Relaxed point defects in Ag2Ga2Te3S (C2)

Each is one defect in a periodic cell, named by the atoms that it adds and removes. Nearby atoms may have rearranged, and its site needn't be the most stable one. Unless it was free, the lattice is the bulk crystal's, which may come from another functional.

Pd in place of one Ga atom (Ag12Ga11PdS6Te18, charge -3), loosely relaxed in r2SCAN+rVV10:
48
Lattice="-3.7427 9.3926 -5.4433 3.7427 9.3926 5.4433 5.4723 0 -10.8939" pbc="T T T"
Te 2.901 13.733 -12.62
Te 2.962 7.693 -12.374
Ag 0.87 9.329 -11.557
Te 5.233 10.501 -10.947
Ag 3.565 12.781 -10.173
Ag 3.686 6.221 -10.146
Te 1.624 10.86 -9.423
Pd 5.626 2.468 -8.922
Ga 5.956 9.093 -8.87
Ga 5.958 15.481 -8.829
S 4.138 7.818 -8.162
S 4.147 14.195 -8.144
S 3.787 1.442 -7.898
Ga 2.318 9.12 -7.573
Ga 2.259 15.432 -7.607
Ga 2.117 2.793 -7.431
Te 6.709 10.837 -7.046
Te 0.228 7.676 -6.932
Te 0.273 13.907 -6.844
Ag -1.747 9.517 -6.302
Ag 4.674 12.536 -6.269
Ag 4.869 6.214 -6.241
Te 2.793 4.399 -5.424
Te 2.815 10.58 -5.445
Te 2.686 16.85 -5.414
Ag 7.712 9.797 -4.728
Ag 0.87 6.253 -4.632
Ag 0.885 12.476 -4.515
Te 5.458 7.78 -4.036
Te -1.24 10.847 -3.994
Te 5.321 13.888 -3.954
Ga 3.254 2.895 -3.329
Ga 3.303 9.087 -3.328
Ga 3.234 15.346 -3.343
S 1.361 1.697 -2.777
S 1.485 7.794 -2.727
S 1.329 14.221 -2.725
Ga -0.421 9.099 -2.323
Ga -0.477 3.05 -2.163
Ga -0.63 15.37 -2.018
Te 3.692 10.81 -1.386
Ag 1.507 12.486 -0.871
Ag 1.81 6.146 -0.826
Te 0.031 4.249 0.036
Te 0.026 16.982 -0.033
Ag 4.564 9.421 0.841
Te 2.458 13.952 1.283
Te 2.542 7.621 1.423

Pd in place of one Ga atom (Ag12Ga11PdS6Te18, charge -2, atomic moments summing to 0.8 μB), loosely relaxed in r2SCAN+rVV10:
48
Lattice="-3.7427 9.3926 -5.4433 3.7427 9.3926 5.4433 5.4723 0 -10.8939" pbc="T T T"
Te 2.953 7.659 -12.31
Te 3.107 13.802 -12.281
Ag 0.815 9.354 -11.766
Te 5.381 10.591 -10.877
Ag 3.646 6.201 -10.041
Ag 3.604 12.576 -9.891
Te 1.523 10.78 -9.468
Ga 5.983 9.128 -8.797
Ga 5.982 15.481 -8.809
Pd 5.812 2.897 -8.724
S 4.116 7.885 -8.161
S 3.936 1.524 -8.136
S 4.136 14.26 -8.106
Ga 2.269 9.148 -7.555
Ga 2.17 2.743 -7.535
Ga 2.222 15.427 -7.529
Te 0.234 7.668 -6.854
Te 6.738 10.768 -6.899
Te 0.247 13.88 -6.832
Ag 4.748 6.098 -6.453
Ag -1.769 9.498 -6.296
Ag 4.682 12.523 -6.337
Te 2.74 4.336 -5.482
Te 2.77 10.654 -5.46
Te 2.676 16.911 -5.406
Ag 0.85 6.183 -4.56
Ag 7.207 9.33 -4.543
Ag 0.869 12.473 -4.476
Te 5.161 7.537 -4.069
Te -1.278 10.89 -3.97
Te 5.269 13.893 -3.98
Ga 3.223 9.13 -3.366
Ga 3.237 2.898 -3.34
Ga 3.259 15.413 -3.327
S 1.353 7.918 -2.778
S 1.348 1.712 -2.723
S 1.382 14.238 -2.718
Ga -0.524 9.185 -2.192
Ga -0.51 3.014 -2.095
Ga -0.514 15.43 -2.022
Te 3.813 10.739 -1.401
Ag 1.855 6.229 -0.996
Ag 1.716 12.481 -0.931
Te 0.076 4.392 -0.036
Te 0.027 17.01 0.011
Ag 4.515 9.41 0.947
Te 2.447 13.904 1.337
Te 2.495 7.591 1.416

Pd in place of one Ga atom (Ag12Ga11PdS6Te18, atomic moments summing to 0.7 μB), loosely relaxed in r2SCAN+rVV10:
48
Lattice="-3.7427 9.3926 -5.4433 3.7427 9.3926 5.4433 5.4723 0 -10.8939" pbc="T T T"
Te 2.924 13.781 -12.496
Te 3.016 7.576 -12.334
Ag 0.909 9.206 -11.594
Te 5.394 10.662 -10.906
Te 5.392 16.932 -10.931
Ag 3.536 12.631 -10.064
Ag 3.58 6.258 -9.947
Te 1.542 10.791 -9.421
Pd 5.636 2.847 -9.023
Ga 5.972 15.427 -8.854
Ga 5.975 9.175 -8.809
S 4.107 14.198 -8.188
S 4.128 7.929 -8.124
S 4.102 1.495 -7.901
Ga 2.277 2.82 -7.472
Ga 2.252 9.158 -7.504
Ga 2.251 15.43 -7.543
Te 6.759 10.783 -6.875
Te 0.246 7.612 -6.837
Te 0.24 13.908 -6.836
Ag -1.834 9.339 -6.369
Ag 4.693 12.536 -6.381
Ag 4.728 6.185 -6.341
Te 2.751 4.404 -5.419
Te 2.761 10.703 -5.437
Te 2.683 16.859 -5.384
Ag 0.827 6.211 -4.482
Ag 0.811 12.454 -4.484
Ag 7.32 9.531 -4.438
Te -1.354 10.827 -4.085
Te 5.286 7.659 -4.045
Te 5.29 13.848 -3.985
Ga 3.269 9.189 -3.358
Ga 3.256 2.903 -3.325
Ga 3.254 15.359 -3.312
S 1.358 8.016 -2.803
S 1.38 1.698 -2.706
S 1.337 14.194 -2.723
Ga -0.549 9.22 -2.177
Ga -0.476 2.975 -2.126
Ga -0.587 15.401 -2.133
Te 3.954 10.752 -1.38
Ag 1.931 6.315 -1.078
Ag 1.818 12.445 -0.988
Te 0.088 4.539 -0.113
Ag 4.557 9.387 0.974
Te 2.47 13.872 1.327
Te 2.477 7.638 1.362

Pd in place of one Ga atom (Ag12Ga11PdS6Te18, charge +2, atomic moments summing to 0.7 μB), loosely relaxed in r2SCAN+rVV10:
48
Lattice="-3.7427 9.3926 -5.4433 3.7427 9.3926 5.4433 5.4723 0 -10.8939" pbc="T T T"
Te 3.004 13.739 -12.432
Te 2.978 7.641 -12.31
Ag 0.891 9.343 -11.733
Te 5.444 10.687 -10.853
Te 5.442 16.936 -10.91
Ag 3.573 6.285 -9.967
Ag 3.539 12.577 -9.96
Te 1.51 10.771 -9.438
Pd 5.833 2.796 -8.895
Ga 5.997 9.173 -8.77
Ga 5.98 15.431 -8.808
S 4.083 14.227 -8.167
S 4.145 7.908 -8.121
S 4.029 1.587 -8.038
Ga 2.19 2.874 -7.513
Ga 2.255 9.142 -7.514
Ga 2.222 15.461 -7.516
Te 0.248 7.613 -6.802
Te 6.736 10.762 -6.813
Te 0.191 13.915 -6.829
Ag 4.737 6.117 -6.388
Ag -1.811 9.389 -6.36
Ag 4.673 12.529 -6.401
Te 2.749 4.404 -5.443
Te 2.776 10.688 -5.444
Te 2.716 16.947 -5.406
Ag 0.837 6.189 -4.459
Ag 0.885 12.479 -4.544
Ag 7.308 9.393 -4.425
Te 5.255 7.607 -4.072
Te -1.236 10.824 -4.05
Te 5.282 13.889 -4.037
Ga 3.262 9.174 -3.352
Ga 3.229 2.899 -3.33
Ga 3.275 15.425 -3.331
S 1.355 7.985 -2.772
S 1.385 14.194 -2.752
S 1.349 1.693 -2.692
Ga -0.519 2.949 -2.093
Ga -0.497 9.218 -2.082
Ga -0.505 15.407 -2.135
Te 3.937 10.738 -1.37
Ag 1.844 6.266 -1.028
Ag 1.854 12.484 -0.982
Te 0.021 4.466 -0.006
Ag 4.538 9.369 0.988
Te 2.475 7.603 1.364
Te 2.47 13.868 1.37

Co in place of one Ga atom (Ag12CoGa11S6Te18, atomic moments summing to 3.4 μB), loosely relaxed in r2SCAN+rVV10:
48
Lattice="-3.7427 9.3926 -5.4433 3.7427 9.3926 5.4433 5.4723 0 -10.8939" pbc="T T T"
Te 2.996 13.816 -12.385
Te 3.003 7.624 -12.293
Ag 0.912 9.375 -11.889
Te 5.45 10.69 -10.898
Te 5.469 16.941 -10.894
Ag 3.645 6.211 -9.966
Ag 3.546 12.56 -9.963
Te 1.488 10.756 -9.497
Co 5.928 2.843 -8.79
Ga 5.982 9.181 -8.803
Ga 5.974 15.443 -8.793
S 4.118 1.733 -8.163
S 4.127 7.939 -8.156
S 4.093 14.224 -8.161
Ga 2.243 9.159 -7.554
Ga 2.233 2.893 -7.536
Ga 2.214 15.437 -7.535
Te 0.215 13.892 -6.852
Te 0.254 7.622 -6.838
Te 6.725 10.763 -6.844
Ag 4.692 6.176 -6.395
Ag -1.812 9.379 -6.394
Ag 4.644 12.511 -6.381
Te 2.726 10.673 -5.455
Te 2.722 4.414 -5.445
Te 2.744 16.943 -5.445
Ag 0.803 6.226 -4.469
Ag 0.807 12.471 -4.498
Ag 7.308 9.404 -4.448
Te 5.243 7.617 -4.059
Te -1.317 10.773 -4.021
Te 5.263 13.9 -4.042
Ga 3.235 2.901 -3.362
Ga 3.253 9.163 -3.37
Ga 3.251 15.433 -3.35
S 1.361 1.696 -2.723
S 1.377 7.96 -2.73
S 1.367 14.214 -2.74
Ga -0.501 2.938 -2.068
Ga -0.498 9.193 -2.127
Ga -0.525 15.418 -2.079
Te 3.974 10.752 -1.415
Ag 1.897 12.501 -0.963
Ag 1.856 6.238 -0.947
Te 0.059 4.334 0.069
Ag 4.559 9.368 0.949
Te 2.484 7.62 1.402
Te 2.468 13.877 1.409

Co in place of one Ga atom (Ag12CoGa11S6Te18, charge +2, atomic moments summing to 1.9 μB), loosely relaxed in r2SCAN+rVV10:
48
Lattice="-3.7427 9.3926 -5.4433 3.7427 9.3926 5.4433 5.4723 0 -10.8939" pbc="T T T"
Te 3.001 13.75 -12.402
Te 2.99 7.637 -12.299
Ag 0.916 9.398 -11.908
Te 5.475 10.727 -10.864
Te 5.461 16.926 -10.899
Te 5.52 4.321 -10.821
Ag 3.645 6.231 -9.979
Ag 3.537 12.551 -9.949
Te 1.481 10.746 -9.502
Co 5.928 2.842 -8.811
Ga 5.983 9.174 -8.781
Ga 5.972 15.423 -8.791
S 4.148 1.76 -8.171
S 4.077 14.213 -8.158
S 4.129 7.918 -8.142
Ga 2.224 2.928 -7.556
Ga 2.234 9.152 -7.543
Ga 2.21 15.453 -7.532
Te 0.174 13.912 -6.853
Te 0.236 7.619 -6.803
Te 6.716 10.746 -6.805
Ag 4.7 6.14 -6.389
Ag -1.831 9.383 -6.376
Ag 4.639 12.501 -6.392
Te 2.729 10.681 -5.453
Te 2.734 4.42 -5.447
Te 2.749 16.971 -5.447
Ag 0.822 12.473 -4.549
Ag 0.83 6.223 -4.442
Ag 7.336 9.39 -4.402
Te 5.262 7.618 -4.072
Te 5.275 13.917 -4.074
Te -1.319 10.815 -4.024
Ga 3.223 2.891 -3.353
Ga 3.263 9.174 -3.363
Ga 3.258 15.455 -3.347
S 1.382 14.185 -2.768
S 1.344 1.677 -2.711
S 1.358 7.995 -2.734
Ga -0.526 2.926 -2.077
Ga -0.502 9.236 -2.076
Ga -0.501 15.39 -2.107
Te 4.001 10.753 -1.405
Ag 1.802 6.238 -0.978
Ag 1.934 12.506 -0.977
Ag 4.545 9.348 0.956
Te 2.474 7.591 1.378
Te 2.487 13.875 1.4

Co in place of one Ga atom (Ag12CoGa11S6Te18, charge -2, atomic moments summing to 1.9 μB), loosely relaxed in r2SCAN+rVV10:
48
Lattice="-3.7427 9.3926 -5.4433 3.7427 9.3926 5.4433 5.4723 0 -10.8939" pbc="T T T"
Te 2.959 13.794 -12.45
Te 2.998 7.621 -12.302
Ag 0.863 9.303 -11.76
Te 5.401 10.634 -10.908
Ag 3.64 6.201 -9.98
Ag 3.55 12.619 -10.043
Te 1.523 10.783 -9.471
Co 5.747 2.873 -8.868
Ga 5.989 9.171 -8.817
Ga 5.985 15.463 -8.807
S 4.125 7.935 -8.158
S 4.131 14.211 -8.168
S 4.106 1.637 -8.053
Ga 2.253 15.42 -7.552
Ga 2.256 2.821 -7.513
Ga 2.262 9.165 -7.545
Te 0.245 7.64 -6.867
Te 6.766 10.76 -6.877
Te 0.265 13.894 -6.841
Ag 4.763 6.192 -6.393
Ag 4.691 12.504 -6.373
Ag -1.773 9.441 -6.309
Te 2.747 10.68 -5.451
Te 2.747 4.403 -5.442
Te 2.694 16.885 -5.413
Ag 0.826 6.226 -4.514
Ag 7.34 9.434 -4.454
Ag 0.774 12.445 -4.462
Te 5.26 7.632 -4.048
Te -1.383 10.847 -3.996
Te 5.267 13.879 -4.002
Ga 3.263 9.161 -3.367
Ga 3.248 2.91 -3.343
Ga 3.242 15.379 -3.329
S 1.39 7.96 -2.763
S 1.37 1.714 -2.721
S 1.357 14.208 -2.716
Ga -0.526 9.206 -2.227
Ga -0.481 3.002 -2.064
Ga -0.585 15.379 -2.045
Te 3.932 10.755 -1.403
Ag 1.901 6.265 -0.991
Ag 1.819 12.47 -0.943
Te 0.109 4.415 -0.001
Te 0.009 16.949 -0.009
Ag 4.545 9.398 0.959
Te 2.5 7.619 1.413
Te 2.471 13.891 1.374

Co in place of one Ga atom (Ag12CoGa11S6Te18, charge -4, atomic moments summing to 3.2 μB), relaxed in r2SCAN+rVV10:
48
Lattice="-3.7427 9.3926 -5.4433 3.7427 9.3926 5.4433 5.4723 0 -10.8939" pbc="T T T"
Te 2.921 7.653 -12.351
Te 2.963 13.774 -12.446
Ag 0.774 9.318 -11.673
Te 5.402 10.592 -10.912
Te 5.397 16.932 -10.821
Ag 3.663 6.178 -10.131
Ag 3.53 12.56 -10.056
Te 1.483 10.791 -9.433
Ga 6.086 9.044 -8.898
Co 5.676 2.873 -8.835
Ga 6.057 15.357 -8.821
S 4.289 7.792 -8.303
S 4.406 13.941 -8.149
S 4.026 1.635 -8.018
Ga 2.408 15.278 -7.747
Ga 2.226 2.883 -7.468
Ga 2.411 9.145 -7.475
Te 0.191 7.664 -6.871
Te 6.818 10.65 -6.92
Te 0.21 13.943 -6.877
Ag 4.855 6.272 -6.353
Ag -1.854 9.405 -6.305
Ag 4.766 12.347 -6.206
Te 2.697 16.767 -5.461
Te 2.797 4.464 -5.444
Te 2.516 10.963 -5.418
Ag 0.908 6.34 -4.538
Ag 7.219 9.433 -4.396
Ag 0.532 12.65 -4.408
Te 5.08 7.739 -4.034
Te -1.467 10.858 -3.993
Te 5.288 13.919 -3.965
Ga 3.168 9.38 -3.473
Ga 3.237 2.937 -3.335
Ga 3.22 15.414 -3.298
S 1.368 8.065 -2.755
S 1.367 1.699 -2.729
S 1.349 14.215 -2.629
Ga -0.571 9.219 -2.237
Ga -0.483 2.961 -2.071
Ga -0.576 15.391 -2.005
Te 3.933 10.777 -1.365
Ag 1.847 6.302 -1.04
Ag 1.812 12.46 -0.878
Te 0.124 4.372 -0.01
Ag 4.706 9.372 0.927
Te 2.655 7.562 1.364
Te 2.622 13.905 1.353

Co in place of one Ga atom (Ag12CoGa11S6Te18, charge -3, atomic moments summing to 1.2 μB), loosely relaxed in r2SCAN+rVV10:
48
Lattice="-3.7427 9.3926 -5.4433 3.7427 9.3926 5.4433 5.4723 0 -10.8939" pbc="T T T"
Te 2.941 13.802 -12.419
Te 2.953 7.652 -12.307
Ag 0.834 9.349 -11.772
Te 5.396 10.628 -10.916
Ag 3.641 6.213 -10.012
Ag 3.564 12.6 -10.031
Te 1.526 10.786 -9.472
Co 5.721 2.91 -8.809
Ga 5.993 9.143 -8.827
Ga 5.977 15.456 -8.812
S 4.108 7.928 -8.175
S 4.134 14.198 -8.162
S 4.064 1.631 -8.099
Ga 2.237 2.825 -7.527
Ga 2.248 9.152 -7.534
Ga 2.256 15.412 -7.543
Te 0.188 7.653 -6.874
Te 6.743 10.773 -6.886
Te 0.237 13.9 -6.843
Ag 4.73 6.226 -6.403
Ag -1.779 9.499 -6.287
Ag 4.683 12.52 -6.35
Te 2.743 4.41 -5.467
Te 2.741 10.704 -5.454
Te 2.689 16.905 -5.413
Ag 0.833 6.252 -4.546
Ag 7.321 9.415 -4.504
Ag 0.767 12.456 -4.466
Te 5.244 7.636 -4.041
Te -1.41 10.9 -3.959
Te 5.269 13.901 -3.998
Ga 3.237 2.912 -3.358
Ga 3.234 9.172 -3.376
Ga 3.211 15.377 -3.331
S 1.367 7.964 -2.762
S 1.361 1.717 -2.726
S 1.334 14.194 -2.706
Ga -0.547 9.212 -2.225
Ga -0.472 3.004 -2.017
Ga -0.581 15.382 -2.024
Te 3.899 10.783 -1.408
Ag 1.889 6.282 -0.981
Ag 1.785 12.503 -0.893
Te 0.126 4.427 0.047
Te 0.024 16.975 -0.005
Ag 4.547 9.428 0.937
Te 2.546 7.607 1.419
Te 2.499 13.901 1.401

Co in place of one Ga atom (Ag12CoGa11S6Te18, charge -1, atomic moments summing to 2.7 μB), loosely relaxed in r2SCAN+rVV10:
48
Lattice="-3.7427 9.3926 -5.4433 3.7427 9.3926 5.4433 5.4723 0 -10.8939" pbc="T T T"
Te 2.984 13.837 -12.363
Te 2.998 7.626 -12.298
Ag 0.909 9.378 -11.859
Te 5.437 10.66 -10.899
Ag 3.636 6.211 -9.982
Ag 3.548 12.568 -9.974
Te 1.496 10.766 -9.479
Co 5.905 2.851 -8.789
Ga 5.988 9.177 -8.808
Ga 5.976 15.452 -8.799
S 4.102 1.699 -8.158
S 4.125 7.94 -8.169
S 4.106 14.224 -8.158
Ga 2.235 2.86 -7.543
Ga 2.256 9.161 -7.548
Ga 2.225 15.431 -7.532
Te 0.258 7.629 -6.857
Te 6.74 10.757 -6.86
Te 0.237 13.896 -6.843
Ag 4.702 6.196 -6.402
Ag -1.791 9.396 -6.374
Ag 4.669 12.509 -6.38
Te 2.732 4.4 -5.452
Te 2.737 10.674 -5.451
Te 2.743 16.936 -5.442
Ag 0.818 6.226 -4.492
Ag 7.293 9.385 -4.464
Ag 0.797 12.463 -4.483
Te 5.228 7.61 -4.048
Te -1.313 10.769 -4.024
Te 5.255 13.898 -4.028
Ga 3.247 9.163 -3.364
Ga 3.25 15.421 -3.351
Ga 3.239 2.909 -3.349
S 1.364 1.701 -2.729
S 1.377 7.954 -2.731
S 1.364 14.224 -2.737
Ga -0.508 9.19 -2.153
Ga -0.493 2.953 -2.062
Ga -0.542 15.41 -2.068
Te 3.95 10.756 -1.408
Ag 1.859 12.502 -0.955
Ag 1.86 6.238 -0.945
Te 0.054 4.355 0.04
Te 0.002 16.944 -0.005
Ag 4.563 9.374 0.946
Te 2.497 7.628 1.411
Te 2.471 13.887 1.405

Co in place of one Ga atom (Ag12CoGa11S6Te18, charge +1, atomic moments summing to 1.2 μB), loosely relaxed in r2SCAN+rVV10:
48
Lattice="-3.7427 9.3926 -5.4433 3.7427 9.3926 5.4433 5.4723 0 -10.8939" pbc="T T T"
Te 2.997 13.772 -12.412
Te 2.964 7.647 -12.305
Ag 0.902 9.405 -11.844
Te 5.457 10.681 -10.865
Te 5.45 16.933 -10.91
Ag 3.633 6.25 -9.998
Ag 3.548 12.571 -9.983
Te 1.511 10.763 -9.478
Co 5.896 2.845 -8.831
Ga 5.992 9.163 -8.785
Ga 5.962 15.422 -8.806
S 4.127 1.711 -8.152
S 4.078 14.212 -8.153
S 4.13 7.916 -8.148
Ga 2.241 2.899 -7.555
Ga 2.245 9.147 -7.535
Ga 2.212 15.446 -7.523
Te 0.22 7.626 -6.816
Te 6.726 10.743 -6.826
Te 0.169 13.913 -6.83
Ag 4.709 6.144 -6.393
Ag 4.664 12.51 -6.378
Ag -1.839 9.405 -6.339
Te 2.743 4.402 -5.445
Te 2.754 10.673 -5.447
Te 2.754 16.957 -5.436
Ag 0.843 6.227 -4.467
Ag 0.829 12.469 -4.55
Ag 7.32 9.39 -4.433
Te 5.26 7.614 -4.075
Te 5.29 13.912 -4.052
Te -1.309 10.828 -4.02
Ga 3.231 2.891 -3.336
Ga 3.26 9.172 -3.346
Ga 3.27 15.43 -3.348
S 1.384 14.192 -2.771
S 1.347 1.687 -2.706
S 1.359 7.984 -2.731
Ga -0.522 2.942 -2.079
Ga -0.515 9.225 -2.103
Ga -0.508 15.381 -2.121
Te 3.982 10.765 -1.392
Ag 1.795 6.239 -0.964
Ag 1.896 12.496 -0.977
Te 0.047 4.351 0.053
Ag 4.562 9.367 0.955
Te 2.501 7.601 1.376
Te 2.488 13.876 1.373

Si in place of one S atom (Ag12Ga12S5SiTe18, charge -2), relaxed in r2SCAN+rVV10:
48
Lattice="-3.7427 9.3926 -5.4433 3.7427 9.3926 5.4433 5.4723 0 -10.8939" pbc="T T T"
Te 3.008 13.876 -12.359
Te 3.066 7.554 -12.262
Ag 0.962 9.316 -11.768
Te 5.368 10.669 -10.925
Ag 3.606 6.132 -9.883
Ag 3.508 12.583 -9.946
Te 1.494 10.765 -9.448
Ga 5.865 2.734 -8.772
Ga 5.958 9.196 -8.844
Ga 5.985 15.483 -8.806
Si 4.105 1.339 -8.174
S 4.106 7.96 -8.173
S 4.106 14.28 -8.173
Ga 2.345 2.732 -7.576
Ga 2.253 9.195 -7.502
Ga 2.226 15.483 -7.537
Te 0.247 7.642 -6.858
Te 6.715 10.765 -6.897
Te 0.281 13.889 -6.848
Ag 4.607 6.133 -6.464
Ag -1.782 9.446 -6.393
Ag 4.705 12.584 -6.399
Te 2.638 4.402 -5.466
Te 2.846 10.669 -5.422
Te 2.703 16.979 -5.424
Ag 7.249 9.314 -4.579
Ag 0.798 6.253 -4.476
Ag 0.956 12.514 -4.51
Te 5.145 7.552 -4.082
Te -1.144 10.807 -4.066
Te 5.204 13.876 -3.988
Ga 3.244 2.957 -3.388
Ga 3.244 15.443 -3.379
Ga 3.264 9.174 -3.296
S 1.368 1.745 -2.725
S 1.37 7.963 -2.725
S 1.369 14.246 -2.726
Ga -0.525 9.174 -2.156
Ga -0.508 2.957 -2.063
Ga -0.506 15.442 -2.074
Te 3.885 10.805 -1.386
Ag 1.944 6.255 -0.973
Ag 1.786 12.515 -0.942
Te 0.102 4.401 0.013
Te 0.036 16.976 -0.027
Ag 4.52 9.446 0.942
Te 2.491 7.643 1.408
Te 2.458 13.89 1.396

Si in place of one S atom (Ag12Ga12S5SiTe18), relaxed in r2SCAN+rVV10:
48
Lattice="-3.7427 9.3926 -5.4433 3.7427 9.3926 5.4433 5.4723 0 -10.8939" pbc="T T T"
Ga 2.567 12.008 -13.5
Ag 1.013 9.445 -12.625
Te 3.053 7.613 -12.238
Te 3.115 14.037 -12.026
Te 5.473 10.658 -10.856
Te 5.231 3.834 -10.427
Ag 3.629 6.09 -9.965
Ag 3.49 12.393 -9.756
Te 1.378 10.647 -9.693
Ga 5.932 9.109 -8.813
Si 4.11 2.025 -8.684
Ga 5.969 15.419 -8.727
S 4.055 7.9 -8.227
S 4.058 14.249 -8.118
Ga 2.213 3.066 -7.683
Ga 2.189 9.162 -7.654
Ga 2.152 15.449 -7.509
Te 0.189 13.79 -6.862
Te 0.218 7.675 -6.832
Te 6.664 10.609 -6.818
Ag 4.547 6.17 -6.467
Ag 4.673 12.462 -6.452
Ag -1.734 9.548 -6.258
Te 2.767 17.099 -5.563
Te 2.611 4.442 -5.458
Te 2.751 10.634 -5.542
Ag 0.703 6.241 -4.458
Ag 1.039 12.608 -4.476
Ag 7.34 9.354 -4.379
Te 5.235 7.578 -4.104
Te 5.064 14.012 -4.144
Te -0.993 10.83 -3.902
Ga 3.204 2.856 -3.447
Ga 3.297 9.185 -3.414
Ga 3.182 15.621 -3.422
S 1.338 1.631 -2.738
S 1.456 7.91 -2.725
S 1.409 14.318 -2.692
Ga -0.378 9.112 -2.054
Ga -0.54 2.771 -1.982
Ga -0.412 15.519 -1.996
Te 3.974 10.849 -1.513
Ag 2.057 6.282 -0.923
Ag 1.896 12.548 -0.917
Te 0.139 17.004 0.084
Ag 4.474 9.405 0.82
Te 2.471 7.577 1.431
Te 2.461 13.815 1.539

Si in place of one S atom (Ag12Ga12S5SiTe18, charge +2), relaxed in r2SCAN+rVV10:
48
Lattice="-3.7427 9.3926 -5.4433 3.7427 9.3926 5.4433 5.4723 0 -10.8939" pbc="T T T"
Ga 2.585 11.92 -13.653
Ag 1.189 9.841 -12.579
Te 2.963 7.703 -12.22
Te 3.036 13.929 -12.065
Te 5.182 3.899 -10.353
Ag 3.525 6.166 -9.936
Ag 3.553 12.404 -9.754
Te 1.422 10.672 -9.698
Si 3.924 2.047 -8.828
Ga 5.946 9.081 -8.77
Ga 5.996 15.425 -8.694
S 4.059 7.9 -8.195
S 4.088 14.24 -8.125
Ga 1.973 3.007 -7.724
Ga 2.175 9.155 -7.666
Ga 2.193 15.439 -7.503
Te 0.22 13.785 -6.888
Te 0.23 7.643 -6.832
Te 6.705 10.639 -6.776
Ag 4.57 6.2 -6.415
Ag 4.675 12.456 -6.444
Ag -1.732 9.488 -6.25
Te 2.745 10.644 -5.564
Te 2.798 17.141 -5.583
Te 2.658 4.358 -5.547
Ag 0.809 6.19 -4.513
Ag 1.034 12.618 -4.488
Ag 7.397 9.274 -4.449
Te 5.002 14.033 -4.161
Te 5.237 7.618 -4.066
Te -0.928 10.764 -3.931
Ga 3.203 2.842 -3.454
Ga 3.21 9.179 -3.431
Ga 3.126 15.656 -3.432
S 1.364 1.61 -2.704
S 1.408 7.88 -2.745
S 1.39 14.295 -2.691
Ga -0.381 9.102 -1.984
Ga -0.481 15.435 -2.019
Ga -0.473 2.774 -1.94
Te 3.864 10.772 -1.465
Ag 2.187 6.355 -0.97
Ag 1.909 12.63 -0.855
Te 0.06 10.677 0.089
Te 0.152 16.923 0.06
Ag 4.498 9.361 0.885
Te 2.467 7.554 1.444
Te 2.524 13.833 1.613

Si in place of one S atom (Ag12Ga12S5SiTe18, charge -1, atomic moments summing to 0.5 μB), relaxed in r2SCAN+rVV10:
48
Lattice="-3.7427 9.3926 -5.4433 3.7427 9.3926 5.4433 5.4723 0 -10.8939" pbc="T T T"
Te 3.074 7.531 -12.25
Te 3.04 13.917 -12.281
Ag 0.87 9.184 -12.085
Te 5.412 10.692 -10.833
Ag 3.446 12.509 -9.885
Ag 3.63 6.148 -9.834
Te 1.407 10.679 -9.62
Ga 5.989 2.887 -8.764
Ga 6.011 15.419 -8.789
Ga 6.007 9.209 -8.743
Si 4.113 1.609 -8.171
S 4.116 7.988 -8.169
S 4.112 14.23 -8.166
Ga 2.237 2.882 -7.567
Ga 2.224 9.205 -7.591
Ga 2.213 15.422 -7.546
Te 0.275 7.631 -6.852
Te 0.283 13.813 -6.876
Te 6.818 10.686 -6.714
Ag 4.601 6.152 -6.502
Ag -1.73 9.456 -6.374
Ag 4.767 12.509 -6.437
Te 2.626 4.456 -5.455
Te 2.807 10.69 -5.5
Te 2.647 16.962 -5.461
Ag 0.938 12.517 -4.481
Ag 0.747 6.259 -4.418
Ag 7.35 9.185 -4.258
Te 5.147 7.533 -4.083
Te -1.146 10.803 -4.011
Te 5.187 13.917 -4.047
Ga 3.235 2.914 -3.436
Ga 3.257 9.193 -3.369
Ga 3.238 15.48 -3.385
S 1.376 1.714 -2.718
S 1.374 7.997 -2.72
S 1.378 14.266 -2.723
Ga -0.511 9.194 -2.071
Ga -0.48 15.476 -2.054
Ga -0.479 2.923 -1.999
Te 3.893 10.806 -1.43
Ag 2.025 6.268 -1.023
Ag 1.804 12.522 -0.958
Te 0.137 4.462 0.017
Te 0.1 16.958 0.021
Ag 4.478 9.464 0.932
Te 2.483 7.632 1.417
Te 2.475 13.817 1.436

Si in place of one S atom (Ag12Ga12S5SiTe18, charge +1, atomic moments summing to 0.6 μB), relaxed in r2SCAN+rVV10:
48
Lattice="-3.7427 9.3926 -5.4433 3.7427 9.3926 5.4433 5.4723 0 -10.8939" pbc="T T T"
Ga 2.577 11.934 -13.612
Ag 1.218 9.788 -12.584
Te 2.997 7.674 -12.235
Te 3.051 13.956 -12.06
Te 5.489 10.668 -10.851
Te 5.183 3.872 -10.372
Ag 3.517 6.135 -9.94
Te 1.398 10.668 -9.683
Ag 3.519 12.409 -9.742
Si 3.973 2.044 -8.793
Ga 5.931 9.097 -8.814
Ga 5.977 15.428 -8.711
S 4.058 7.897 -8.216
S 4.066 14.261 -8.128
Ga 2.064 3.023 -7.697
Ga 2.185 9.154 -7.661
Ga 2.173 15.459 -7.489
Te 0.207 13.793 -6.872
Te 0.227 7.657 -6.838
Te 6.68 10.616 -6.814
Ag 4.679 12.465 -6.483
Ag 4.564 6.199 -6.433
Ag -1.739 9.507 -6.277
Te 2.753 10.653 -5.572
Te 2.81 17.131 -5.569
Te 2.647 4.4 -5.512
Ag 0.755 6.198 -4.507
Ag 1.045 12.615 -4.479
Ag 7.391 9.292 -4.429
Te 5.003 13.999 -4.157
Te 5.24 7.606 -4.075
Te -0.954 10.79 -3.944
Ga 3.201 2.863 -3.451
Ga 3.258 9.201 -3.442
Ga 3.149 15.642 -3.427
S 1.434 7.905 -2.778
S 1.35 1.631 -2.723
S 1.39 14.311 -2.69
Ga -0.513 2.768 -1.959
Ga -0.377 9.103 -2.037
Ga -0.474 15.459 -2.019
Te 3.901 10.803 -1.476
Ag 2.192 6.391 -0.992
Ag 1.898 12.607 -0.873
Te 0.142 16.949 0.058
Ag 4.502 9.37 0.862
Te 2.462 7.563 1.433
Te 2.49 13.831 1.59
